Relaxed crystal structures

VReO4 (C2/m), relaxed in r2SCAN:
{"group": "C2/m", "cell": {"a": 9.361, "b": 5.595, "c": 4.725, "beta": 91.42}, "sites": [["V", "4i", 0.2377, 0, 0.5081], ["Re", "4g", 0, 0.2795, 0], ["O", "4i", 0.0958, 0, 0.8103], ["O", "4i", 0.3813, 0, 0.2165], ["O", "8j", 0.1429, 0.2592, 0.296]]}

CoReO4 (Cmmm), relaxed in r2SCAN:
{"group": "Cmmm", "cell": {"a": 6.744, "b": 6.463, "c": 2.856}, "sites": [["Co", "2a", 0, 0, 0], ["Re", "2c", 0.5, 0, 0.5], ["O", "4g", 0.2948, 0, 0], ["O", "4j", 0, 0.217, 0.5]]}

La2VReO6 (P21/c), relaxed in r2SCAN:
{"group": "P2_1/n", "cell": {"a": 5.583, "b": 5.69, "c": 7.942, "beta": 90.14}, "sites": [["La", "4e", 0.9908, 0.0463, 0.2503], ["V", "2b", 0.5, 0, 0], ["Re", "2c", 0, 0.5, 0], ["O", "4e", 0.0819, 0.4806, 0.2482], ["O", "4e", 0.7085, 0.2942, 0.0428], ["O", "4e", 0.2037, 0.2106, 0.9565]]}

RuV2O6 (P42/mnm), relaxed in r2SCAN:
{"group": "P4_2/mnm", "cell": {"a": 4.603, "c": 8.448}, "sites": [["Ru", "2a", 0, 0, 0], ["V", "4e", 0, 0, 0.326], ["O", "4f", 0.3073, 0.3073, 0], ["O", "8j", 0.2925, 0.2925, 0.3253]]}

Mn3V3O8 (C2/m), relaxed in r2SCAN:
{"group": "C2/m", "cell": {"a": 10.417, "b": 5.912, "c": 5.913, "beta": 123.13}, "sites": [["Mn", "2a", 0, 0, 0], ["Mn", "4i", 0.3796, 0, 0.121], ["V", "2c", 0, 0, 0.5], ["V", "4f", 0.25, 0.25, 0.5], ["O", "4i", 0.2307, 0, 0.716], ["O", "4i", 0.255, 0, 0.2844], ["O", "8j", 0.0168, 0.2239, 0.2559]]}

Co3V3O8 (R-3m), relaxed in r2SCAN:
{"group": "R-3m", "cell": {"a": 5.884, "c": 14.428}, "sites": [["Co", "6c", 0, 0, 0.1233], ["Co", "3b", 0, 0, 0.5], ["V", "9e", 0.5, 0, 0], ["O", "6c", 0, 0, 0.2584], ["O", "18h", 0.1774, 0.8226, 0.0756]]}

Co2VO4 (Imma), relaxed in r2SCAN:
{"group": "Imma", "cell": {"a": 5.846, "b": 5.846, "c": 8.414}, "sites": [["Co", "4e", 0, 0.25, 0.1159], ["Co", "4b", 0, 0, 0.5], ["V", "4d", 0.25, 0.25, 0.75], ["O", "8h", 0, 0.9758, 0.2474], ["O", "8i", 0.2619, 0.25, 0.9801]]}

Co3V3O8 (Imm2), relaxed in r2SCAN:
{"group": "Imm2", "cell": {"a": 5.881, "b": 5.896, "c": 8.388}, "sites": [["Co", "2a", 0, 0, 0.125], ["V", "2b", 0, 0.5, 0.8868], ["Co", "4d", 0, 0.2512, 0.5059], ["V", "4c", 0.2557, 0, 0.759], ["O", "4d", 0, 0.2713, 0.2562], ["O", "4c", 0.2613, 0, 0.9868], ["O", "4d", 0, 0.2358, 0.7584], ["O", "4c", 0.2536, 0.5, 0.0181]]}
